Relaxed structures from a DFT study of these cases:
- FC6H4NH2 adsorbed on bare Cu(111)
- the reaction FC6H4NH2 → C6H5FN* + H* (by C-H scission) on bare Cu(111)
- the reaction FC6H4NH2 → C6H5FN* + H* (by N-H scission) on bare Cu(111)

They can include metastable forms and reference structures, such as a clean host or a free molecule. Learned potentials proposed many of the starting structures, and made any amorphous part.

A molecule (6 C, 1 F, 6 H and 1 N atoms), relaxed in r2SCAN+rVV10:
14
pbc="F F F"
N 2.325 0.201 0.008
C 0.936 0.081 -0.002
C 0.122 1.217 -0.041
C -1.26 1.105 0.014
C -1.827 -0.151 0.11
F -3.174 -0.265 0.163
C -1.053 -1.295 0.152
C 0.329 -1.175 0.096
H 2.822 -0.612 -0.319
H 2.679 1.045 -0.413
H 0.578 2.198 -0.111
H -1.895 1.98 -0.018
H -1.529 -2.264 0.226
H 0.945 -2.066 0.134

A slab (6 C, 64 Cu, 1 F, 6 H and 1 N atoms), relaxed in r2SCAN+rVV10 with the first 32 atoms held:
78
Lattice="10.07 0 0 -5.035 8.7209 0 0 0 27.5" pbc="T T F"
Cu 0 1.454 6
Cu 2.518 1.454 6
Cu 5.035 1.454 6
Cu 7.552 1.454 6
Cu -1.259 3.634 6
Cu 1.259 3.634 6
Cu 3.776 3.634 6
Cu 6.294 3.634 6
Cu -2.518 5.814 6
Cu 0 5.814 6
Cu 2.518 5.814 6
Cu 5.035 5.814 6
Cu -3.776 7.994 6
Cu -1.259 7.994 6
Cu 1.259 7.994 6
Cu 3.776 7.994 6
Cu 1.259 0.727 8.056
Cu 3.776 0.727 8.056
Cu 6.294 0.727 8.056
Cu 8.811 0.727 8.056
Cu 0 2.907 8.056
Cu 2.518 2.907 8.056
Cu 5.035 2.907 8.056
Cu 7.552 2.907 8.056
Cu -1.259 5.087 8.056
Cu 1.259 5.087 8.056
Cu 3.776 5.087 8.056
Cu 6.294 5.087 8.056
Cu -2.518 7.267 8.056
Cu 0 7.267 8.056
Cu 2.518 7.267 8.056
Cu 5.035 7.267 8.056
Cu -0.003 0.007 10.097
Cu 2.506 0.006 10.089
Cu 5.028 0.006 10.096
Cu 7.546 0.004 10.098
Cu 1.251 2.181 10.089
Cu 3.766 2.184 10.093
Cu 6.287 2.186 10.1
Cu 8.807 2.184 10.092
Cu -0.009 4.38 10.123
Cu 2.511 4.366 10.097
Cu 5.028 4.366 10.1
Cu 7.544 4.365 10.097
Cu -1.255 6.537 10.123
Cu 1.238 6.538 10.141
Cu 3.768 6.546 10.098
Cu 6.287 6.55 10.092
Cu -0.006 1.462 12.139
Cu 2.508 1.459 12.141
Cu 5.022 1.47 12.132
Cu 7.547 1.467 12.135
Cu -1.283 3.621 12.123
Cu 1.26 3.617 12.11
Cu 3.774 3.631 12.133
Cu 6.283 3.639 12.148
Cu -2.551 5.817 12.125
Cu 2.538 5.809 12.129
Cu 5.036 5.819 12.136
Cu -3.782 8.002 12.14
Cu -1.283 8.021 12.11
Cu 1.253 8.032 12.127
Cu 3.782 8.008 12.12
Cu -0.029 5.809 12.256
N 0.033 5.838 14.448
H 0.018 4.865 14.732
H -0.827 6.289 14.739
H 2.431 4.76 14.898
C 1.2 6.528 14.869
H 0.237 8.456 14.905
C 2.405 5.839 15.009
C 1.172 7.917 15.014
C 3.578 6.532 15.298
C 2.341 8.613 15.306
H 7.373 0.969 15.412
H 4.523 6.013 15.4
C 3.525 7.907 15.439
F 4.657 8.579 15.715

A slab (6 C, 64 Cu, 1 F, 6 H and 1 N atoms), relaxed in r2SCAN+rVV10 with the first 32 atoms held:
78
Lattice="10.07 0 0 -5.035 8.7209 0 0 0 27.5" pbc="T T F"
Cu 0 1.454 6
Cu 2.518 1.454 6
Cu 5.035 1.454 6
Cu 7.552 1.454 6
Cu -1.259 3.634 6
Cu 1.259 3.634 6
Cu 3.776 3.634 6
Cu 6.294 3.634 6
Cu -2.518 5.814 6
Cu 0 5.814 6
Cu 2.518 5.814 6
Cu 5.035 5.814 6
Cu -3.776 7.994 6
Cu -1.259 7.994 6
Cu 1.259 7.994 6
Cu 3.776 7.994 6
Cu 1.259 0.727 8.056
Cu 3.776 0.727 8.056
Cu 6.294 0.727 8.056
Cu 8.811 0.727 8.056
Cu 0 2.907 8.056
Cu 2.518 2.907 8.056
Cu 5.035 2.907 8.056
Cu 7.552 2.907 8.056
Cu -1.259 5.087 8.056
Cu 1.259 5.087 8.056
Cu 3.776 5.087 8.056
Cu 6.294 5.087 8.056
Cu -2.518 7.267 8.056
Cu 0 7.267 8.056
Cu 2.518 7.267 8.056
Cu 5.035 7.267 8.056
Cu 2.512 0.002 10.094
Cu 5.027 0 10.089
Cu 7.541 0.003 10.092
Cu 10.061 0.005 10.099
Cu 1.25 2.185 10.1
Cu 3.768 2.185 10.096
Cu 6.288 2.2 10.123
Cu 8.804 2.184 10.097
Cu -0.008 4.369 10.092
Cu 2.51 4.366 10.1
Cu 5.04 4.357 10.142
Cu 7.533 4.356 10.123
Cu -1.263 6.546 10.09
Cu 1.247 6.547 10.097
Cu 3.767 6.545 10.097
Cu 6.284 6.545 10.097
Cu 2.5 1.449 12.13
Cu 5.016 1.436 12.109
Cu 7.558 1.441 12.125
Cu -0.008 1.458 12.147
Cu -1.244 3.636 12.124
Cu 1.24 3.639 12.136
Cu 3.737 3.625 12.13
Cu -2.514 5.84 12.11
Cu -0.014 5.821 12.141
Cu 2.493 5.829 12.122
Cu 5.017 5.851 12.128
Cu -3.784 8.008 12.133
Cu -1.268 7.999 12.143
Cu 1.246 8.002 12.139
Cu 3.762 8.01 12.135
Cu 6.304 3.63 12.259
N 6.248 3.683 14.45
H 6.328 2.716 14.744
H 7.078 4.193 14.732
H 3.924 2.456 14.889
C 5.04 4.299 14.866
H 5.875 6.285 14.907
C 3.879 3.534 15.001
C 4.976 5.686 15.012
C 2.664 4.149 15.289
C 3.763 6.305 15.298
H 1.755 3.569 15.387
C 2.627 5.525 15.428
H 3.696 7.381 15.402
F 1.453 6.122 15.699

A slab (6 C, 64 Cu, 1 F, 6 H and 1 N atoms), relaxed in r2SCAN+rVV10 with the first 32 atoms held:
78
Lattice="10.07 0 0 -5.035 8.7209 0 0 0 27.5" pbc="T T F"
Cu 0 1.454 6
Cu 2.518 1.454 6
Cu 5.035 1.454 6
Cu 7.552 1.454 6
Cu -1.259 3.634 6
Cu 1.259 3.634 6
Cu 3.776 3.634 6
Cu 6.294 3.634 6
Cu -2.518 5.814 6
Cu 0 5.814 6
Cu 2.518 5.814 6
Cu 5.035 5.814 6
Cu -3.776 7.994 6
Cu -1.259 7.994 6
Cu 1.259 7.994 6
Cu 3.776 7.994 6
Cu 1.259 0.727 8.056
Cu 3.776 0.727 8.056
Cu 6.294 0.727 8.056
Cu 8.811 0.727 8.056
Cu 0 2.907 8.056
Cu 2.518 2.907 8.056
Cu 5.035 2.907 8.056
Cu 7.552 2.907 8.056
Cu -1.259 5.087 8.056
Cu 1.259 5.087 8.056
Cu 3.776 5.087 8.056
Cu 6.294 5.087 8.056
Cu -2.518 7.267 8.056
Cu 0 7.267 8.056
Cu 2.518 7.267 8.056
Cu 5.035 7.267 8.056
Cu 2.51 0.007 10.092
Cu 5.025 0.005 10.1
Cu 7.549 0.006 10.133
Cu 10.058 0.002 10.11
Cu 1.252 2.185 10.092
Cu 3.768 2.186 10.095
Cu 6.289 2.183 10.108
Cu 8.8 2.183 10.11
Cu -0.006 4.364 10.093
Cu 2.511 4.363 10.095
Cu 5.025 4.364 10.094
Cu 7.543 4.367 10.096
Cu -1.268 6.545 10.103
Cu 1.25 6.544 10.101
Cu 3.769 6.549 10.108
Cu 6.287 6.543 10.096
Cu 0.007 1.469 12.123
Cu 2.511 1.459 12.136
Cu 5.013 1.463 12.129
Cu 1.251 3.642 12.135
Cu 3.766 3.638 12.141
Cu 6.281 3.65 12.132
Cu -1.267 3.652 12.125
Cu -2.528 5.819 12.144
Cu -0.016 5.811 12.137
Cu 2.505 5.808 12.127
Cu 5.034 5.81 12.131
Cu -3.772 7.995 12.126
Cu -1.279 7.999 12.137
Cu 1.231 7.991 12.127
Cu 7.536 1.477 12.173
Cu 3.781 7.985 12.175
H 0.742 0.949 14.757
H -0.119 2.395 14.766
C 3.758 8.038 14.944
C 6.36 0.682 15.021
C 8.792 0.724 14.969
C 7.555 1.395 14.958
H 7.534 2.479 14.981
H 2.561 6.242 15.038
C 2.562 7.325 15.01
H 4.701 7.503 14.959
H 5.406 1.195 15.057
N -0.098 1.426 15.053
C 1.363 8.018 15.06
F 0.208 7.329 15.177

A slab (6 C, 64 Cu, 1 F, 6 H and 1 N atoms), relaxed in r2SCAN+rVV10 with the first 32 atoms held:
78
Lattice="10.07 0 0 -5.035 8.7209 0 0 0 27.5" pbc="T T F"
Cu 0 1.454 6
Cu 2.518 1.454 6
Cu 5.035 1.454 6
Cu 7.552 1.454 6
Cu -1.259 3.634 6
Cu 1.259 3.634 6
Cu 3.776 3.634 6
Cu 6.294 3.634 6
Cu -2.518 5.814 6
Cu 0 5.814 6
Cu 2.518 5.814 6
Cu 5.035 5.814 6
Cu -3.776 7.994 6
Cu -1.259 7.994 6
Cu 1.259 7.994 6
Cu 3.776 7.994 6
Cu 1.259 0.727 8.056
Cu 3.776 0.727 8.056
Cu 6.294 0.727 8.056
Cu 8.811 0.727 8.056
Cu 0 2.907 8.056
Cu 2.518 2.907 8.056
Cu 5.035 2.907 8.056
Cu 7.552 2.907 8.056
Cu -1.259 5.087 8.056
Cu 1.259 5.087 8.056
Cu 3.776 5.087 8.056
Cu 6.294 5.087 8.056
Cu -2.518 7.267 8.056
Cu 0 7.267 8.056
Cu 2.518 7.267 8.056
Cu 5.035 7.267 8.056
Cu 2.51 0.009 10.109
Cu 5.03 0.005 10.095
Cu 7.543 0.004 10.097
Cu 10.062 0.008 10.109
Cu 1.251 2.18 10.13
Cu 3.766 2.183 10.107
Cu 6.286 2.187 10.094
Cu 8.806 2.182 10.107
Cu -0.009 4.366 10.101
Cu 2.51 4.366 10.099
Cu 5.029 4.365 10.095
Cu 7.543 4.364 10.095
Cu -1.268 6.544 10.093
Cu 1.25 6.546 10.102
Cu 3.77 6.543 10.093
Cu 6.286 6.543 10.092
Cu 5.036 1.456 12.132
Cu 7.531 1.455 12.131
Cu -1.278 3.646 12.128
Cu 3.775 3.648 12.126
Cu 6.284 3.639 12.14
Cu 1.248 3.658 12.126
Cu -2.526 5.816 12.135
Cu -0.015 5.828 12.138
Cu 2.511 5.828 12.136
Cu 5.024 5.817 12.135
Cu -3.784 7.981 12.122
Cu -1.257 7.992 12.124
Cu 1.249 8 12.142
Cu 3.757 7.99 12.126
Cu -0.028 1.452 12.171
Cu 2.525 1.457 12.171
H 5.611 7.579 14.77
H -2.779 7.688 14.755
C 2.459 1.554 14.942
C 1.299 0.759 14.974
H 9.211 0.803 14.998
H 3.435 1.08 14.951
C 0.047 1.399 14.973
C -0.043 2.788 15.037
C 2.37 2.944 15.007
H 3.262 3.559 15.024
H -1.006 3.282 15.082
C 1.121 3.541 15.066
N -3.647 8.109 15.057
F 1.035 4.882 15.184

A slab (6 C, 64 Cu, 1 F, 6 H and 1 N atoms), relaxed in r2SCAN+rVV10 with the first 32 atoms held:
78
Lattice="10.07 0 0 -5.035 8.7209 0 0 0 27.5" pbc="T T F"
Cu 0 1.454 6
Cu 2.518 1.454 6
Cu 5.035 1.454 6
Cu 7.552 1.454 6
Cu -1.259 3.634 6
Cu 1.259 3.634 6
Cu 3.776 3.634 6
Cu 6.294 3.634 6
Cu -2.518 5.814 6
Cu 0 5.814 6
Cu 2.518 5.814 6
Cu 5.035 5.814 6
Cu -3.776 7.994 6
Cu -1.259 7.994 6
Cu 1.259 7.994 6
Cu 3.776 7.994 6
Cu 1.259 0.727 8.056
Cu 3.776 0.727 8.056
Cu 6.294 0.727 8.056
Cu 8.811 0.727 8.056
Cu 0 2.907 8.056
Cu 2.518 2.907 8.056
Cu 5.035 2.907 8.056
Cu 7.552 2.907 8.056
Cu -1.259 5.087 8.056
Cu 1.259 5.087 8.056
Cu 3.776 5.087 8.056
Cu 6.294 5.087 8.056
Cu -2.518 7.267 8.056
Cu 0 7.267 8.056
Cu 2.518 7.267 8.056
Cu 5.035 7.267 8.056
Cu 2.513 0.003 10.106
Cu 5.026 0.004 10.105
Cu 7.543 0.007 10.092
Cu 10.061 0.006 10.095
Cu 1.252 2.185 10.096
Cu 3.769 2.185 10.101
Cu 6.287 2.183 10.093
Cu 8.799 2.184 10.091
Cu -0.007 4.364 10.101
Cu 2.509 4.366 10.103
Cu 5.027 4.364 10.1
Cu 7.544 4.366 10.105
Cu -1.269 6.546 10.117
Cu 1.252 6.545 10.101
Cu 3.769 6.545 10.097
Cu 6.289 6.544 10.109
Cu -0.016 1.469 12.122
Cu 2.505 1.47 12.133
Cu 5.03 1.465 12.133
Cu 7.543 1.459 12.139
Cu -1.266 3.629 12.133
Cu 1.25 3.637 12.143
Cu 3.766 3.639 12.144
Cu 6.281 3.629 12.13
Cu 0.003 5.813 12.134
Cu 2.512 5.821 12.143
Cu 5.016 5.816 12.132
Cu -3.796 8.009 12.123
Cu 1.257 8.004 12.135
Cu 3.757 8.003 12.123
Cu -2.529 5.806 12.156
Cu -1.259 8.009 12.154
H -0.175 0.717 14.893
H 4.123 7.938 14.899
H -2.477 4.775 15.046
C -2.564 5.855 15.042
H 2.229 1 15.092
H 5.361 5.866 15.063
F -0.213 6.042 15.091
C 6.26 6.475 15.054
C -1.422 6.641 15.064
C -3.922 7.875 15.093
C -1.492 8.025 15.062
C -2.742 8.638 15.071
H -0.582 8.612 15.081
N 4.914 8.482 15.217

A slab (6 C, 64 Cu, 1 F, 6 H and 1 N atoms), relaxed in r2SCAN+rVV10 with the first 32 atoms held:
78
Lattice="10.07 0 0 -5.035 8.7209 0 0 0 27.5" pbc="T T F"
Cu 0 1.454 6
Cu 2.518 1.454 6
Cu 5.035 1.454 6
Cu 7.552 1.454 6
Cu -1.259 3.634 6
Cu 1.259 3.634 6
Cu 3.776 3.634 6
Cu 6.294 3.634 6
Cu -2.518 5.814 6
Cu 0 5.814 6
Cu 2.518 5.814 6
Cu 5.035 5.814 6
Cu -3.776 7.994 6
Cu -1.259 7.994 6
Cu 1.259 7.994 6
Cu 3.776 7.994 6
Cu 1.259 0.727 8.056
Cu 3.776 0.727 8.056
Cu 6.294 0.727 8.056
Cu 8.811 0.727 8.056
Cu 0 2.907 8.056
Cu 2.518 2.907 8.056
Cu 5.035 2.907 8.056
Cu 7.552 2.907 8.056
Cu -1.259 5.087 8.056
Cu 1.259 5.087 8.056
Cu 3.776 5.087 8.056
Cu 6.294 5.087 8.056
Cu -2.518 7.267 8.056
Cu 0 7.267 8.056
Cu 2.518 7.267 8.056
Cu 5.035 7.267 8.056
Cu 7.544 0.009 10.092
Cu 10.061 0.007 10.096
Cu 1.25 2.183 10.102
Cu 3.768 2.186 10.096
Cu 6.29 2.187 10.089
Cu 8.8 2.187 10.098
Cu -0.011 4.363 10.092
Cu 2.508 4.366 10.1
Cu 5.03 4.365 10.094
Cu 7.546 4.362 10.09
Cu 1.252 6.545 10.096
Cu 3.768 6.546 10.1
Cu 6.285 6.547 10.097
Cu -1.265 6.559 10.121
Cu -2.512 8.718 10.14
Cu -0.021 8.716 10.123
Cu -0.026 1.466 12.126
Cu 2.507 1.49 12.129
Cu 5.042 1.477 12.107
Cu 7.538 1.461 12.139
Cu -1.273 3.642 12.141
Cu 1.245 3.645 12.138
Cu 6.283 3.641 12.14
Cu 3.772 3.652 12.128
Cu -2.54 5.798 12.11
Cu 0.006 5.799 12.121
Cu 2.51 5.819 12.147
Cu 5.019 5.816 12.138
Cu -3.818 7.994 12.124
Cu 1.271 7.997 12.125
Cu 3.755 8 12.134
Cu -1.252 7.984 12.258
N -1.331 7.988 14.447
H -1.437 7.018 14.721
H -0.424 8.327 14.749
C 2.628 0.089 14.874
H 3.806 1.893 14.879
H -3.834 7.196 14.926
C 2.816 1.466 15.007
C -3.683 8.266 15.034
C 0.272 0.369 15.336
C 1.74 2.294 15.31
H 1.87 3.365 15.407
C 0.486 1.73 15.468
H 4.31 8.686 15.454
F -0.555 2.53 15.76

A slab (6 C, 64 Cu, 1 F, 6 H and 1 N atoms), relaxed in r2SCAN+rVV10 with the first 32 atoms held:
78
Lattice="10.07 0 0 -5.035 8.7209 0 0 0 27.5" pbc="T T F"
Cu 0 1.454 6
Cu 2.518 1.454 6
Cu 5.035 1.454 6
Cu 7.552 1.454 6
Cu -1.259 3.634 6
Cu 1.259 3.634 6
Cu 3.776 3.634 6
Cu 6.294 3.634 6
Cu -2.518 5.814 6
Cu 0 5.814 6
Cu 2.518 5.814 6
Cu 5.035 5.814 6
Cu -3.776 7.994 6
Cu -1.259 7.994 6
Cu 1.259 7.994 6
Cu 3.776 7.994 6
Cu 1.259 0.727 8.056
Cu 3.776 0.727 8.056
Cu 6.294 0.727 8.056
Cu 8.811 0.727 8.056
Cu 0 2.907 8.056
Cu 2.518 2.907 8.056
Cu 5.035 2.907 8.056
Cu 7.552 2.907 8.056
Cu -1.259 5.087 8.056
Cu 1.259 5.087 8.056
Cu 3.776 5.087 8.056
Cu 6.294 5.087 8.056
Cu -2.518 7.267 8.056
Cu 0 7.267 8.056
Cu 2.518 7.267 8.056
Cu 5.035 7.267 8.056
Cu 2.502 0.001 10.114
Cu 1.244 2.187 10.084
Cu 3.774 2.185 10.082
Cu 6.293 2.175 10.082
Cu 8.805 2.172 10.086
Cu -2.52 4.366 10.096
Cu -0.009 4.368 10.095
Cu 2.513 4.38 10.109
Cu 5.029 4.377 10.103
Cu 1.26 6.544 10.112
Cu 3.769 6.55 10.063
Cu -3.786 6.558 10.144
Cu -1.274 6.555 10.121
Cu -0.028 8.715 10.115
Cu 2.525 8.715 10.097
Cu -5.02 8.703 10.163
Cu -0.014 1.476 12.137
Cu 2.503 1.539 12.081
Cu 5.038 1.483 12.123
Cu 7.547 1.45 12.126
Cu -1.252 3.602 12.11
Cu 3.77 3.631 12.132
Cu 6.277 3.612 12.113
Cu 1.249 3.653 12.137
Cu -2.537 5.735 12.13
Cu 0.007 5.805 12.126
Cu 4.985 5.815 12.142
Cu 1.242 8.019 12.113
Cu 2.507 5.827 12.186
Cu 3.757 7.998 12.188
Cu -1.249 8.056 12.189
Cu -3.779 8.043 12.292
H 3.763 6.544 13.133
N -2.466 7.867 13.789
H 5.856 5.942 14.411
C -2.177 6.629 14.424
H -2.32 8.653 14.416
C -3.182 5.662 14.601
H -0.091 7.055 14.752
C -0.871 6.307 14.851
C 7.181 4.398 15.128
H 6.406 3.653 15.26
C -0.574 5.061 15.381
C -1.588 4.118 15.491
H 0.433 4.804 15.684
F -1.291 2.903 15.98

A slab (6 C, 64 Cu, 1 F, 6 H and 1 N atoms), relaxed in r2SCAN+rVV10 with the first 32 atoms held:
78
Lattice="10.07 0 0 -5.035 8.7209 0 0 0 27.5" pbc="T T F"
Cu 0 1.454 6
Cu 2.518 1.454 6
Cu 5.035 1.454 6
Cu 7.552 1.454 6
Cu -1.259 3.634 6
Cu 1.259 3.634 6
Cu 3.776 3.634 6
Cu 6.294 3.634 6
Cu -2.518 5.814 6
Cu 0 5.814 6
Cu 2.518 5.814 6
Cu 5.035 5.814 6
Cu -3.776 7.994 6
Cu -1.259 7.994 6
Cu 1.259 7.994 6
Cu 3.776 7.994 6
Cu 1.259 0.727 8.056
Cu 3.776 0.727 8.056
Cu 6.294 0.727 8.056
Cu 8.811 0.727 8.056
Cu 0 2.907 8.056
Cu 2.518 2.907 8.056
Cu 5.035 2.907 8.056
Cu 7.552 2.907 8.056
Cu -1.259 5.087 8.056
Cu 1.259 5.087 8.056
Cu 3.776 5.087 8.056
Cu 6.294 5.087 8.056
Cu -2.518 7.267 8.056
Cu 0 7.267 8.056
Cu 2.518 7.267 8.056
Cu 5.035 7.267 8.056
Cu 5.023 0.012 10.072
Cu 1.259 2.191 10.108
Cu 3.765 2.197 10.108
Cu 6.281 2.182 10.082
Cu 8.806 2.175 10.084
Cu 0.008 4.358 10.107
Cu 2.512 4.36 10.064
Cu 5.02 4.381 10.133
Cu 7.543 4.365 10.095
Cu -1.275 6.547 10.095
Cu 1.264 6.539 10.092
Cu 3.776 6.548 10.146
Cu 6.286 6.552 10.114
Cu -2.552 8.715 10.125
Cu 2.527 8.718 10.106
Cu 5.034 8.704 10.144
Cu -0.003 1.487 12.105
Cu 2.511 1.452 12.131
Cu 5.022 1.465 12.129
Cu 7.526 1.485 12.105
Cu -1.256 3.622 12.122
Cu 6.281 3.612 12.122
Cu -2.499 5.775 12.123
Cu -0.016 5.827 12.111
Cu 2.479 5.787 12.143
Cu -1.241 8.018 12.103
Cu 1.213 8.002 12.095
Cu 1.256 3.641 12.195
Cu 3.762 3.644 12.188
Cu 5.069 5.819 12.188
Cu 3.701 8.022 12.195
Cu -3.753 8.007 12.3
H 2.517 4.382 13.144
C -3.994 6.982 13.99
H -1.943 6.237 14.228
N 3.816 7.881 14.248
H 9.097 0.108 14.529
C -2.978 6.185 14.573
C 4.838 6.955 14.67
H 2.913 7.661 14.658
C 6.824 5.343 15.639
C 4.582 6.104 15.743
F -2.249 4.582 16.129
C 5.572 5.257 16.219
H 3.605 6.104 16.213
H 5.395 4.575 17.039
